Relaxed structures from a DFT study of these cases:
- MoCl5 adsorbed on a full inhibitor layer of hexafluoroacetylacetone (enol) (bound by Hhfac + OH* → C5HO2F6* + H2O; 2.7 per nm²) on amorphous Al2O3 with 7.2 OH per nm²
- the reaction MoCl5 → MoCl4* + Cl* at a full inhibitor layer of hexafluoroacetylacetone (enol) (bound by Hhfac + OH* → C5HO2F6* + H2O; 2.7 per nm²) on amorphous Al2O3 with 7.2 OH per nm²
- the reaction O-H* + MoCl5 → O-MoCl4* + HCl at a full inhibitor layer of hexafluoroacetylacetone (enol) (bound by Hhfac + OH* → C5HO2F6* + H2O; 2.7 per nm²) on amorphous Al2O3 with 7.2 OH per nm²
- the reaction [C5HF6O2]* + MoCl5 → Cl* + [C5HF6O2]MoCl4* at a full inhibitor layer of hexafluoroacetylacetone (enol) (bound by Hhfac + OH* → C5HO2F6* + H2O; 2.7 per nm²) on amorphous Al2O3 with 7.2 OH per nm²
- MoCl5 adsorbed on a full inhibitor layer of hexafluoroacetylacetone (enol) (bound by Hhfac + OH* → C5HO2F6* + H2O; 2.7 per nm²), less one molecule per cell, on amorphous Al2O3 with 7.2 OH per nm²
- the reaction MoCl5 → MoCl4* + Cl* at a full inhibitor layer of hexafluoroacetylacetone (enol) (bound by Hhfac + OH* → C5HO2F6* + H2O; 2.7 per nm²), less one molecule per cell, on amorphous Al2O3 with 7.2 OH per nm²
- the reaction O-H* + MoCl5 → O-MoCl4* + HCl at a full inhibitor layer of hexafluoroacetylacetone (enol) (bound by Hhfac + OH* → C5HO2F6* + H2O; 2.7 per nm²), less one molecule per cell, on amorphous Al2O3 with 7.2 OH per nm²
- the reaction [C5HF6O2]* + MoCl5 → Cl* + [C5HF6O2]MoCl4 at a full inhibitor layer of hexafluoroacetylacetone (enol) (bound by Hhfac + OH* → C5HO2F6* + H2O; 2.7 per nm²), less one molecule per cell, on amorphous Al2O3 with 7.2 OH per nm²

They can include metastable forms and reference structures, such as a clean host or a free molecule. Learned potentials proposed many of the starting structures, and made any amorphous part.

A slab (Al36C15Cl5F18H14MoO64, net moment 1 μB), relaxed in r2SCAN+rVV10 with the first 52 atoms held:
153
Lattice="10.3634 0 0 -0.0736 10.699 0 0 0 32.5" pbc="T T F"
H 0.559 4.656 6
H 9.607 0.713 6.199
H 5.632 10.403 6.731
O 0.467 5.129 6.829
O 9.748 10.666 6.761
H 9.216 6.821 7.071
O 5.081 10.394 7.52
H 5.85 3.325 7.611
H 1.074 0.032 7.696
O 8.667 6.339 7.703
O 9.895 2.857 7.856
O 7.309 9.059 7.923
O 7.394 1.112 8.008
O 5.21 2.731 8.013
O 2.407 3.369 8.13
Al 9.449 4.684 8.081
Al 1.776 5.05 8.104
O 2.843 6.349 8.106
Al 8.641 10.293 8.097
O 1.708 0.529 8.281
Al 1.059 2.227 8.485
Al 5.694 1.061 8.626
O 7.882 4.029 8.639
O 9.609 8.793 8.656
Al 8.473 2.212 8.85
Al 5.698 9.097 8.78
Al 8.071 7.672 8.858
O 3.776 9.044 9.201
Al 3.864 3.176 9.336
O 0.419 4.942 9.326
O 9.387 0.712 9.424
Al 3.141 7.388 9.432
O 4.031 1.361 9.509
O 6.329 7.542 9.528
Al 2.936 10.63 9.5
O 5.972 10.427 9.972
Al 6.879 4.149 10.114
O 0.801 2.328 10.245
O 5.134 4.168 10.174
Al 10.305 8.272 10.16
O 1.593 7.613 10.329
O 9.011 7.104 10.36
O 7.605 2.534 10.503
O 2.728 4.054 10.619
Al 0.226 0.58 10.739
O 4.096 6.629 10.674
Al 0.954 4.024 10.781
O 1.936 10.629 10.955
O 7.274 5.504 11.122
Al 5.875 6.843 11.183
O 9.971 9.604 11.252
Al 4.009 4.947 11.604
Al 8.863 5.945 11.699
Al 5.934 10.131 11.661
O 10.014 4.586 11.88
Al 8.056 1.815 12.073
Al 1.986 7.301 12.087
O 9.745 1.241 12.244
O 6.426 8.443 12.216
O 2.458 5.675 12.512
O 6.958 0.547 12.59
O 5.241 5.968 12.607
O 4.444 10.487 12.573
O 4.609 3.521 12.689
O 0.266 7.51 12.741
Al 2.582 10.387 12.691
Al 10.096 9.195 12.913
O 2.727 8.562 13.078
O 7.757 3.155 13.16
O 2.399 1.374 13.334
O 8.637 6.012 13.505
O 0.882 10.247 13.612
Al 0.461 1.248 13.719
Al 6.095 3.317 13.723
Al 9.586 4.322 13.723
Al 3.586 2.565 13.772
O 0.395 2.98 13.929
Al 7.048 8.458 13.914
Al 5.373 0.189 14.131
O 8.792 8.97 14.089
H 1.263 3.302 14.342
Al 2.3 5.354 14.253
Al 5.185 6.096 14.312
Al 10.065 6.931 14.445
O 5.159 1.894 14.46
O 0.585 5.434 14.479
O 2.718 3.758 14.641
O 3.535 6.589 14.748
O 6.086 4.664 14.856
O 6.492 7.125 14.869
Al 2.903 8.277 14.948
O 6.674 9.986 14.865
O 3.939 9.853 15.03
O 9.517 1.024 15.199
O 8.76 4.133 15.335
O 1.075 7.974 15.254
Al 7.619 5.567 15.399
Al 8.382 10.301 15.37
O 8.915 6.807 15.828
H 3.99 10.012 15.987
Al 9.201 2.72 16.247
H 0.938 7.977 16.216
F 2.913 1.602 16.324
H 0.393 0.288 16.425
O 0.651 2.686 16.5
O 7.568 1.943 16.601
H 9.231 6.858 16.749
O 3.165 8.319 16.841
F 2.227 5.679 16.881
F 3.721 3.476 16.999
F 4.41 5.788 17.031
O 8.807 9.551 16.959
F 4.912 0.716 17.144
O 7.165 5.311 17.217
C 2.857 2.518 17.31
Cl 1.085 10.459 17.363
C 6.714 2.129 17.539
C 1.407 2.952 17.483
C 3.259 6.094 17.661
F 6.621 10.434 17.703
C 5.992 0.837 17.946
C 3.202 7.588 17.908
O 9.134 3.484 18.047
C 6.646 4.623 18.117
C 6.316 3.258 18.218
Cl 10.301 7.212 18.378
F 3.267 2.005 18.467
C 1.018 3.421 18.713
Mo 9.377 9.413 18.67
F 3.216 5.355 18.773
C 10.02 3.568 18.936
O 3.294 10.299 19.042
H 5.673 3.043 19.058
F 5.744 6.601 19.085
F 5.628 0.838 19.214
C 3.275 7.949 19.219
Cl 8.862 0.869 19.281
C 6.36 5.458 19.39
H 1.724 3.509 19.52
C 3.384 9.285 19.701
F 7.532 5.768 19.945
H 3.317 7.157 19.949
Cl 7.662 8.647 19.863
F 5.618 4.822 20.303
C 9.617 3.77 20.416
Cl 0.501 9.555 20.424
F 8.338 3.477 20.635
F 9.858 5.032 20.792
F -0.001 2.975 21.195
C 3.722 9.422 21.21
F 5.043 9.21 21.387
F 3.437 10.639 21.662
F 3.071 8.523 21.968

A slab (Al36C15Cl4F18H13MoO64, net moment 1 μB), relaxed in r2SCAN+rVV10 with the first 52 atoms held:
151
Lattice="10.3634 0 0 -0.0736 10.699 0 0 0 32.5" pbc="T T F"
H 0.559 4.656 6
H 9.607 0.713 6.199
H 5.632 10.403 6.731
O 0.467 5.129 6.829
O 9.748 10.666 6.761
H 9.216 6.821 7.071
O 5.081 10.394 7.52
H 5.85 3.325 7.611
H 1.074 0.032 7.696
O 8.667 6.339 7.703
O 9.895 2.857 7.856
O 7.309 9.059 7.923
O 7.394 1.112 8.008
O 5.21 2.731 8.013
O 2.407 3.369 8.13
Al 9.449 4.684 8.081
Al 1.776 5.05 8.104
O 2.843 6.349 8.106
Al 8.641 10.293 8.097
O 1.708 0.529 8.281
Al 1.059 2.227 8.485
Al 5.694 1.061 8.626
O 7.882 4.029 8.639
O 9.609 8.793 8.656
Al 8.473 2.212 8.85
Al 5.698 9.097 8.78
Al 8.071 7.672 8.858
O 3.776 9.044 9.201
Al 3.864 3.176 9.336
O 0.419 4.942 9.326
O 9.387 0.712 9.424
Al 3.141 7.388 9.432
O 4.031 1.361 9.509
O 6.329 7.542 9.528
Al 2.936 10.63 9.5
O 5.972 10.427 9.972
Al 6.879 4.149 10.114
O 0.801 2.328 10.245
O 5.134 4.168 10.174
Al 10.305 8.272 10.16
O 1.593 7.613 10.329
O 9.011 7.104 10.36
O 7.605 2.534 10.503
O 2.728 4.054 10.619
Al 0.226 0.58 10.739
O 4.096 6.629 10.674
Al 0.954 4.024 10.781
O 1.936 10.629 10.955
O 7.274 5.504 11.122
Al 5.875 6.843 11.183
O 9.971 9.604 11.252
Al 4.009 4.947 11.604
Al 8.861 5.942 11.698
Al 5.938 10.149 11.68
O 10.017 4.581 11.884
Al 8.081 1.815 12.062
Al 1.982 7.291 12.094
O 9.781 1.281 12.221
O 6.396 8.433 12.2
O 7.057 0.501 12.542
O 2.467 5.666 12.526
O 5.235 5.958 12.603
O 4.443 10.461 12.641
O 4.599 3.508 12.702
O 0.251 7.512 12.735
Al 2.552 10.375 12.7
Al 10.071 9.197 12.909
O 2.71 8.545 13.115
O 7.747 3.15 13.15
O 2.403 1.351 13.364
O 8.632 6.007 13.506
O 0.851 10.249 13.613
Al 0.419 1.25 13.738
Al 6.092 3.282 13.726
Al 9.612 4.313 13.718
Al 3.58 2.551 13.784
Al 7.008 8.463 13.889
O 0.42 2.979 13.993
O 8.74 9.002 14.052
Al 5.231 0.125 14.26
Al 2.309 5.311 14.265
Al 5.184 6.07 14.307
H 1.295 3.282 14.41
O 0.593 5.437 14.437
Al 10.07 6.923 14.43
O 5.136 1.86 14.48
O 2.732 3.724 14.701
O 6.094 4.645 14.845
O 3.536 6.537 14.786
O 6.485 7.117 14.84
O 6.605 9.973 14.862
O 9.341 1.123 15.022
Al 2.864 8.21 14.987
O 3.902 9.759 15.166
Al 8.315 10.383 15.235
O 8.78 4.149 15.319
Al 7.637 5.58 15.33
O 1.027 7.998 15.254
O 8.921 6.833 15.805
H 3.978 9.864 16.133
Al 9.174 2.691 16.179
H 0.87 8.033 16.21
O 0.547 2.364 16.609
F 2.64 0.93 16.663
O 7.548 2.014 16.651
F 1.826 5.563 16.75
H 9.196 6.875 16.735
O 3.048 8.112 16.877
O 8.804 9.744 16.875
F 3.461 2.888 17.133
O 7.161 5.411 17.134
F 4.966 0.823 17.175
F 3.954 5.362 17.17
C 2.63 1.933 17.56
C 6.704 2.264 17.579
C 1.225 2.463 17.681
C 2.794 5.853 17.655
C 2.956 7.341 17.906
F 6.643 10.585 17.908
C 5.989 0.998 18.042
O 9.102 3.558 18.003
C 6.551 4.785 18.016
C 6.267 3.42 18.187
Cl 10.13 7.33 18.466
Mo 9.254 9.527 18.56
F 3.084 1.51 18.738
F 5.791 6.92 18.66
F 2.494 5.161 18.753
O 4.15 9.742 18.845
Cl 1.045 10.124 18.841
C 0.821 2.962 18.888
H 5.586 3.237 19.005
C 9.89 3.455 18.975
C 6.059 5.712 19.153
C 3.109 7.676 19.218
F 5.576 1.102 19.287
Cl 8.845 0.818 19.634
C 3.708 8.905 19.605
H 1.465 2.909 19.748
F 4.968 5.247 19.778
H 2.912 6.934 19.974
F 7.018 5.84 20.071
Cl 7.807 8.665 20.075
C 9.411 3.895 20.375
F 9.55 5.217 20.524
F 8.133 3.569 20.575
C 3.872 9.109 21.13
F 10.14 3.305 21.331
F 4.199 10.363 21.427
F 4.838 8.296 21.605
F 2.735 8.804 21.784

A slab (Al36C10Cl5F12H14MoO63, net moment 1 μB), relaxed in r2SCAN+rVV10 with the first 52 atoms held:
141
Lattice="10.3634 0 0 -0.0736 10.699 0 0 0 30" pbc="T T F"
H 0.559 4.656 6
H 9.607 0.713 6.199
H 5.632 10.403 6.731
O 0.467 5.129 6.829
O 9.748 10.666 6.761
H 9.216 6.821 7.071
O 5.081 10.394 7.52
H 5.85 3.325 7.611
H 1.074 0.032 7.696
O 8.667 6.339 7.703
O 9.895 2.857 7.856
O 7.309 9.059 7.923
O 7.394 1.112 8.008
O 5.21 2.731 8.013
O 2.407 3.369 8.13
Al 9.449 4.684 8.081
Al 1.776 5.05 8.104
O 2.843 6.349 8.106
Al 8.641 10.293 8.097
O 1.708 0.529 8.281
Al 1.059 2.227 8.485
Al 5.694 1.061 8.626
O 7.882 4.029 8.639
O 9.609 8.793 8.656
Al 8.473 2.212 8.85
Al 5.698 9.097 8.78
Al 8.071 7.672 8.858
O 3.776 9.044 9.201
Al 3.864 3.176 9.336
O 0.419 4.942 9.326
O 9.387 0.712 9.424
Al 3.141 7.388 9.432
O 4.031 1.361 9.509
O 6.329 7.542 9.528
Al 2.936 10.63 9.5
O 5.972 10.427 9.972
Al 6.879 4.149 10.114
O 0.801 2.328 10.245
O 5.134 4.168 10.174
Al 10.305 8.272 10.16
O 1.593 7.613 10.329
O 9.011 7.104 10.36
O 7.605 2.534 10.503
O 2.728 4.054 10.619
Al 0.226 0.58 10.739
O 4.096 6.629 10.674
Al 0.954 4.024 10.781
O 1.936 10.629 10.955
O 7.274 5.504 11.122
Al 5.875 6.843 11.183
O 9.971 9.604 11.252
Al 4.009 4.947 11.604
Al 8.884 5.923 11.694
Al 5.922 10.134 11.659
O 10.071 4.566 11.962
Al 8.051 1.792 12.075
Al 1.996 7.298 12.079
O 9.781 1.332 12.202
O 6.356 8.429 12.183
O 7.082 0.428 12.521
O 2.452 5.658 12.542
O 5.236 5.957 12.606
O 4.422 10.529 12.565
O 0.296 7.486 12.712
Al 2.545 10.398 12.704
O 4.471 3.591 12.811
Al 10.067 9.186 12.91
O 2.755 8.538 13.079
O 7.594 3.059 13.19
O 2.288 1.457 13.257
O 8.64 5.956 13.504
O 0.889 10.238 13.551
Al 0.402 1.233 13.726
Al 3.482 2.547 13.812
Al 5.995 3.311 13.788
Al 9.728 4.377 13.83
Al 7.053 8.534 13.844
O 8.806 8.647 13.999
Al 5.172 0.163 14.197
Al 2.262 5.424 14.275
Al 5.149 6.149 14.307
O 0.179 2.89 14.366
Al 9.981 7.081 14.442
O 5.035 1.886 14.486
O 0.568 5.547 14.568
O 2.596 3.761 14.789
O 3.502 6.595 14.793
O 6.513 7.151 14.772
O 6.519 9.979 14.811
O 9.373 0.823 14.913
H 1.682 3.368 14.937
O 6.044 4.714 14.884
Al 2.822 8.328 14.958
O 3.605 10.059 14.967
Al 7.633 5.628 15.063
O 8.639 4.173 15.34
O 1.013 8.064 15.275
Al 9.179 2.505 15.667
H 3.268 10.581 15.731
Al 7.968 10.67 15.665
O 8.853 6.779 15.912
H 0.835 8.194 16.226
O 2.406 1.465 16.265
O 7.652 1.594 16.357
H 8.422 8.497 16.476
H 9.289 6.457 16.716
O 3.169 8.328 16.767
O 8.357 9.402 16.849
H 7.045 1.842 17.059
O 10.198 2.559 17.102
F 4.751 5.92 17.099
F 4.831 0.918 17.182
F 4.831 3.084 17.234
F 2.593 5.645 17.224
C 2.715 2.03 17.319
C 4.208 1.982 17.723
C 3.657 6.239 17.822
C 3.421 7.748 17.882
C 0.586 3.079 17.985
C 1.92 2.843 18.169
F 9.367 4.8 18.286
Cl 0.102 7.79 18.374
O 2.613 10.451 18.435
Cl 7.128 7.311 18.559
Cl 10.001 0.184 18.914
F 4.421 1.966 19.035
H 2.404 3.311 19.013
C 10.21 3.993 18.967
F 3.804 5.668 19.016
Mo 8.546 9.093 18.988
C 3.424 8.334 19.116
C 2.963 9.673 19.307
Cl 6.747 10.514 19.254
F 0.666 4.761 19.686
F 9.461 3.271 19.81
H 3.666 7.737 19.982
C 2.82 10.11 20.786
F 2.566 0.697 20.888
Cl 8.751 8.572 21.151
F 1.854 9.385 21.385
F 3.96 9.908 21.467

A slab (Al36C10Cl5F12H14MoO63, net moment 1 μB), relaxed in r2SCAN+rVV10 with the first 52 atoms held:
141
Lattice="10.3634 0 0 -0.0736 10.699 0 0 0 30" pbc="T T F"
H 0.559 4.656 6
H 9.607 0.713 6.199
H 5.632 10.403 6.731
O 0.467 5.129 6.829
O 9.748 10.666 6.761
H 9.216 6.821 7.071
O 5.081 10.394 7.52
H 5.85 3.325 7.611
H 1.074 0.032 7.696
O 8.667 6.339 7.703
O 9.895 2.857 7.856
O 7.309 9.059 7.923
O 7.394 1.112 8.008
O 5.21 2.731 8.013
O 2.407 3.369 8.13
Al 9.449 4.684 8.081
Al 1.776 5.05 8.104
O 2.843 6.349 8.106
Al 8.641 10.293 8.097
O 1.708 0.529 8.281
Al 1.059 2.227 8.485
Al 5.694 1.061 8.626
O 7.882 4.029 8.639
O 9.609 8.793 8.656
Al 8.473 2.212 8.85
Al 5.698 9.097 8.78
Al 8.071 7.672 8.858
O 3.776 9.044 9.201
Al 3.864 3.176 9.336
O 0.419 4.942 9.326
O 9.387 0.712 9.424
Al 3.141 7.388 9.432
O 4.031 1.361 9.509
O 6.329 7.542 9.528
Al 2.936 10.63 9.5
O 5.972 10.427 9.972
Al 6.879 4.149 10.114
O 0.801 2.328 10.245
O 5.134 4.168 10.174
Al 10.305 8.272 10.16
O 1.593 7.613 10.329
O 9.011 7.104 10.36
O 7.605 2.534 10.503
O 2.728 4.054 10.619
Al 0.226 0.58 10.739
O 4.096 6.629 10.674
Al 0.954 4.024 10.781
O 1.936 10.629 10.955
O 7.274 5.504 11.122
Al 5.875 6.843 11.183
O 9.971 9.604 11.252
Al 4.009 4.947 11.604
Al 8.884 5.923 11.694
Al 5.924 10.134 11.661
O 10.072 4.566 11.962
Al 8.054 1.79 12.073
Al 1.995 7.298 12.08
O 9.786 1.335 12.202
O 6.353 8.427 12.182
O 7.102 0.414 12.511
O 2.451 5.658 12.543
O 5.235 5.956 12.606
O 4.425 10.53 12.57
O 0.294 7.488 12.713
Al 2.544 10.398 12.703
O 4.47 3.59 12.812
Al 10.064 9.187 12.91
O 2.755 8.538 13.081
O 7.59 3.053 13.189
O 2.288 1.456 13.257
O 8.64 5.956 13.504
O 0.889 10.238 13.55
Al 0.402 1.234 13.726
Al 3.481 2.547 13.813
Al 5.994 3.308 13.79
Al 9.73 4.378 13.83
Al 7.051 8.535 13.841
O 8.804 8.648 14
Al 5.16 0.159 14.209
Al 2.263 5.423 14.276
Al 5.149 6.148 14.306
O 0.181 2.89 14.366
Al 9.98 7.083 14.442
O 5.033 1.884 14.488
O 0.568 5.549 14.568
O 2.595 3.76 14.789
O 3.502 6.594 14.793
O 6.512 7.152 14.77
O 6.516 9.98 14.808
O 9.372 0.823 14.911
H 1.68 3.368 14.936
O 6.045 4.714 14.882
Al 2.819 8.325 14.961
O 3.598 10.059 14.976
Al 7.632 5.628 15.062
O 8.639 4.172 15.338
O 1.011 8.065 15.277
Al 9.178 2.504 15.667
H 3.254 10.585 15.736
Al 7.967 10.671 15.663
O 8.852 6.778 15.912
H 0.833 8.191 16.229
O 2.414 1.46 16.267
O 7.648 1.596 16.352
H 8.418 8.501 16.477
H 9.288 6.459 16.717
O 3.168 8.321 16.769
O 8.353 9.406 16.85
H 7.046 1.839 17.059
O 10.2 2.553 17.1
F 4.765 5.922 17.097
F 4.838 0.915 17.192
F 4.837 3.08 17.248
F 2.61 5.636 17.229
C 2.719 2.026 17.322
C 4.211 1.978 17.732
C 3.671 6.237 17.824
C 3.43 7.745 17.884
C 0.587 3.074 17.984
C 1.922 2.838 18.17
F 9.359 4.788 18.287
Cl 0.108 7.786 18.366
O 2.611 10.443 18.429
Cl 7.136 7.309 18.559
Cl 10.009 0.179 18.916
F 4.418 1.958 19.046
H 2.404 3.308 19.013
C 10.21 3.988 18.967
F 3.824 5.667 19.018
Mo 8.554 9.09 18.991
C 3.438 8.335 19.116
C 2.97 9.672 19.304
Cl 6.758 10.511 19.273
F 0.665 4.762 19.679
F 9.47 3.264 19.816
H 3.686 7.742 19.982
C 2.843 10.119 20.781
F 2.532 0.691 20.878
Cl 8.768 8.559 21.152
F 1.928 9.358 21.413
F 4.009 9.978 21.434

A slab (Al36C10F12H14O63), relaxed in r2SCAN+rVV10 with the first 52 atoms held:
135
Lattice="10.3634 0 0 -0.0736 10.699 0 0 0 30" pbc="T T F"
H 0.559 4.656 6
H 9.607 0.713 6.199
H 5.632 10.403 6.731
O 0.467 5.129 6.829
O 9.748 10.666 6.761
H 9.216 6.821 7.071
O 5.081 10.394 7.52
H 5.85 3.325 7.611
H 1.074 0.032 7.696
O 8.667 6.339 7.703
O 9.895 2.857 7.856
O 7.309 9.059 7.923
O 7.394 1.112 8.008
O 5.21 2.731 8.013
O 2.407 3.369 8.13
Al 9.449 4.684 8.081
Al 1.776 5.05 8.104
O 2.843 6.349 8.106
Al 8.641 10.293 8.097
O 1.708 0.529 8.281
Al 1.059 2.227 8.485
Al 5.694 1.061 8.626
O 7.882 4.029 8.639
O 9.609 8.793 8.656
Al 8.473 2.212 8.85
Al 5.698 9.097 8.78
Al 8.071 7.672 8.858
O 3.776 9.044 9.201
Al 3.864 3.176 9.336
O 0.419 4.942 9.326
O 9.387 0.712 9.424
Al 3.141 7.388 9.432
O 4.031 1.361 9.509
O 6.329 7.542 9.528
Al 2.936 10.63 9.5
O 5.972 10.427 9.972
Al 6.879 4.149 10.114
O 0.801 2.328 10.245
O 5.134 4.168 10.174
Al 10.305 8.272 10.16
O 1.593 7.613 10.329
O 9.011 7.104 10.36
O 7.605 2.534 10.503
O 2.728 4.054 10.619
Al 0.226 0.58 10.739
O 4.096 6.629 10.674
Al 0.954 4.024 10.781
O 1.936 10.629 10.955
O 7.274 5.504 11.122
Al 5.875 6.843 11.183
O 9.971 9.604 11.252
Al 4.009 4.947 11.604
Al 5.9 10.122 11.642
Al 8.888 5.936 11.711
O 10.072 4.566 11.962
Al 8.012 1.809 12.093
Al 1.981 7.266 12.067
O 9.736 1.317 12.2
O 6.365 8.445 12.193
O 4.394 10.546 12.481
O 6.912 0.529 12.579
O 2.464 5.641 12.561
O 5.233 5.967 12.618
O 0.287 7.447 12.694
Al 2.557 10.402 12.707
O 4.483 3.601 12.813
Al 10.092 9.151 12.901
O 2.76 8.515 13.025
O 7.597 3.089 13.207
O 2.272 1.47 13.257
O 8.628 5.938 13.519
O 0.893 10.237 13.537
Al 0.376 1.223 13.715
Al 3.479 2.556 13.789
Al 5.997 3.338 13.812
Al 9.713 4.386 13.833
Al 7.062 8.526 13.873
O 8.811 8.634 13.954
Al 5.276 0.218 14.058
Al 2.255 5.412 14.294
Al 5.143 6.152 14.321
O 0.181 2.892 14.361
O 5.024 1.905 14.503
Al 9.973 7.086 14.496
O 0.561 5.544 14.571
O 2.571 3.73 14.804
O 3.493 6.578 14.847
O 6.49 7.158 14.795
O 6.529 9.983 14.802
O 3.628 10.09 14.814
O 9.362 0.834 14.905
H 1.626 3.349 14.858
O 6.038 4.725 14.93
Al 2.828 8.353 14.867
Al 7.649 5.658 15.11
O 1.039 8.069 15.23
O 8.65 4.18 15.367
H 3.272 10.618 15.572
Al 9.165 2.505 15.659
Al 7.973 10.653 15.684
O 8.846 6.792 15.945
H 0.871 8.435 16.134
O 7.636 1.625 16.328
H 8.534 7.64 16.341
O 2.39 1.089 16.423
O 3.217 8.441 16.659
O 8.351 9.399 16.798
H 6.946 1.942 16.915
O 10.275 2.465 17.08
H 9.166 9.477 17.313
F 4.756 0.468 17.363
C 2.748 1.772 17.39
F 4.898 6.435 17.576
O 0.649 9.192 17.626
F 4.98 2.6 17.677
C 0.719 3.114 17.809
F 0.631 5.477 17.808
F 5.759 8.414 17.765
C 4.181 1.536 17.936
C 3.406 8.238 17.89
C 2.035 2.793 18.061
C 4.777 7.626 18.207
C 0.178 4.396 18.471
F 9.209 4.426 18.459
C 1.263 9.097 18.697
H 2.561 3.367 18.811
C 2.55 8.556 18.922
F 4.185 1.345 19.258
F 4.965 7.408 19.512
F 0.587 4.508 19.745
F 9.585 9.563 19.822
H 2.889 8.424 19.937
C 0.544 9.71 19.919
F 0.884 0.334 19.956
F 0.941 9.181 21.083

A slab (Al36C10Cl5F12H14MoO63, net moment 1 μB), relaxed in r2SCAN+rVV10 with the first 52 atoms held:
141
Lattice="10.3634 0 0 -0.0736 10.699 0 0 0 30" pbc="T T F"
H 0.559 4.656 6
H 9.607 0.713 6.199
H 5.632 10.403 6.731
O 0.467 5.129 6.829
O 9.748 10.666 6.761
H 9.216 6.821 7.071
O 5.081 10.394 7.52
H 5.85 3.325 7.611
H 1.074 0.032 7.696
O 8.667 6.339 7.703
O 9.895 2.857 7.856
O 7.309 9.059 7.923
O 7.394 1.112 8.008
O 5.21 2.731 8.013
O 2.407 3.369 8.13
Al 9.449 4.684 8.081
Al 1.776 5.05 8.104
O 2.843 6.349 8.106
Al 8.641 10.293 8.097
O 1.708 0.529 8.281
Al 1.059 2.227 8.485
Al 5.694 1.061 8.626
O 7.882 4.029 8.639
O 9.609 8.793 8.656
Al 8.473 2.212 8.85
Al 5.698 9.097 8.78
Al 8.071 7.672 8.858
O 3.776 9.044 9.201
Al 3.864 3.176 9.336
O 0.419 4.942 9.326
O 9.387 0.712 9.424
Al 3.141 7.388 9.432
O 4.031 1.361 9.509
O 6.329 7.542 9.528
Al 2.936 10.63 9.5
O 5.972 10.427 9.972
Al 6.879 4.149 10.114
O 0.801 2.328 10.245
O 5.134 4.168 10.174
Al 10.305 8.272 10.16
O 1.593 7.613 10.329
O 9.011 7.104 10.36
O 7.605 2.534 10.503
O 2.728 4.054 10.619
Al 0.226 0.58 10.739
O 4.096 6.629 10.674
Al 0.954 4.024 10.781
O 1.936 10.629 10.955
O 7.274 5.504 11.122
Al 5.875 6.843 11.183
O 9.971 9.604 11.252
Al 4.009 4.947 11.604
Al 5.876 10.119 11.641
Al 8.889 5.926 11.695
O 10.075 4.566 11.958
Al 7.997 1.809 12.103
Al 2.005 7.296 12.073
O 9.718 1.303 12.202
O 6.38 8.455 12.195
O 2.472 5.663 12.547
O 4.383 10.536 12.511
O 6.869 0.538 12.593
O 5.245 5.966 12.607
O 0.307 7.464 12.685
Al 2.539 10.423 12.706
O 4.46 3.606 12.827
Al 10.1 9.162 12.904
O 2.749 8.555 13.059
O 7.579 3.1 13.196
O 2.267 1.471 13.257
O 8.638 5.956 13.495
O 0.877 10.253 13.568
Al 0.334 1.227 13.742
Al 3.477 2.539 13.824
Al 5.984 3.346 13.81
Al 9.732 4.395 13.829
Al 7.105 8.542 13.864
Al 5.349 0.236 14.042
O 8.849 8.608 13.979
Al 2.278 5.435 14.28
Al 5.161 6.174 14.304
O 0.146 2.888 14.36
Al 9.986 7.086 14.447
O 5.044 1.905 14.493
O 0.584 5.556 14.554
O 2.612 3.772 14.803
O 3.517 6.623 14.79
O 6.519 7.174 14.783
O 6.604 9.985 14.815
O 9.261 0.845 14.91
O 6.04 4.745 14.912
Al 2.866 8.362 14.924
O 3.748 10.043 14.921
H 1.717 3.379 14.998
Al 7.645 5.661 15.071
O 1.05 8.071 15.236
O 8.646 4.21 15.348
Al 9.13 2.531 15.638
H 3.48 10.535 15.722
Al 7.979 0.038 15.877
O 8.89 6.757 15.908
H 0.745 8.565 16.014
O 2.389 1.521 16.28
O 7.568 1.75 16.316
H 9.325 6.34 16.659
O 3.186 8.389 16.766
H 6.995 2.056 17.023
H 6.232 9.346 17.009
O 10.136 2.518 17.1
F 2.348 5.65 17.058
F 4.5 5.919 17.211
Cl 9.521 9.663 17.195
F 4.712 0.835 17.344
C 2.647 2.038 17.368
F 4.819 2.996 17.413
O 6.846 10.009 17.362
C 3.335 6.227 17.795
C 4.112 1.924 17.855
C 3.084 7.738 17.867
C 0.5 3.08 17.976
C 1.826 2.84 18.208
F 10.207 5.352 18.167
Cl 6.938 7.291 18.345
O 2.236 10.449 18.405
C 10.153 4.15 18.819
F 8.861 3.873 18.99
F 3.322 5.631 18.99
Mo 7.721 9.376 19.05
H 2.286 3.304 19.066
C 2.753 8.246 19.096
F 4.246 1.882 19.179
C 2.372 9.612 19.281
Cl 8.192 0.881 19.549
H 2.762 7.587 19.949
F 0.35 4.338 20.013
Cl 9.438 8.492 20.164
Cl 6.012 9.42 20.512
C 2.123 10.087 20.738
F 1.181 0.254 20.783
F 3.29 0.015 21.205
F 1.848 9.077 21.583
